Relaxed point defects in FePd (P4/mmm)

Each is one defect in a periodic cell, named by the atoms that it adds and removes. Nearby atoms may have rearranged, and its site needn't be the most stable one. Unless it was free, the lattice is the bulk crystal's, which may come from another functional.

One Fe vacancy (Fe31Pd32, net moment 110.2 μB), relaxed in r2SCAN:
63
Lattice="-5.4129 -5.4129 7.4768 -5.4129 5.4129 7.4768 -21.6517 0 14.9537" pbc="T T T"
Fe -2.706 -2.706 3.738
Fe -5.413 0 3.738
Fe -2.681 0 3.694
Fe -2.706 2.706 3.738
Fe -8.186 -2.639 7.477
Fe -5.413 -2.619 7.477
Fe -10.826 0 7.477
Fe -8.172 0 7.477
Fe -5.413 0 7.477
Fe -8.186 2.639 7.477
Fe -5.413 2.619 7.477
Pd -6.763 -4.063 9.237
Pd -6.763 4.063 9.237
Pd -9.48 -4.051 9.352
Pd -12.169 -1.344 9.391
Pd -9.482 -1.344 9.391
Pd -6.775 -1.346 9.352
Pd -12.169 1.344 9.391
Pd -9.482 1.344 9.391
Pd -6.775 1.346 9.352
Pd -9.48 4.051 9.352
Fe -13.532 -2.706 11.215
Fe -16.239 0 11.215
Fe -13.532 2.706 11.215
Fe -10.826 -2.681 11.26
Fe -13.507 0 11.26
Fe -10.826 0 11.301
Fe -10.826 2.681 11.26
Pd -12.188 -4.067 13.079
Pd -14.893 -1.362 13.079
Pd -14.893 1.362 13.079
Pd -12.188 4.067 13.079
Pd -12.176 -1.35 13.194
Pd -12.176 1.35 13.194
Fe -18.878 -2.774 14.954
Fe -16.239 -2.759 14.954
Fe -18.857 0 14.954
Fe -16.239 0 14.954
Fe -13.62 0 14.954
Fe -18.878 2.774 14.954
Fe -16.239 2.759 14.954
Pd -20.302 -1.35 16.714
Pd -20.302 1.35 16.714
Pd -20.29 -4.067 16.828
Pd -17.584 -1.362 16.828
Pd -17.584 1.362 16.828
Pd -20.29 4.067 16.828
Fe -21.652 -2.681 18.647
Fe -21.652 0 18.606
Fe -18.971 0 18.647
Fe -21.652 2.681 18.647
Pd -22.995 -1.344 20.516
Pd -20.308 -1.344 20.516
Pd -22.995 1.344 20.516
Pd -20.308 1.344 20.516
Pd -22.997 -4.051 20.556
Pd -25.702 -1.346 20.556
Pd -25.702 1.346 20.556
Pd -22.997 4.051 20.556
Pd -25.714 -4.063 20.671
Pd -25.714 4.063 20.671
Fe -24.306 0 22.431
Fe -29.796 0 26.214
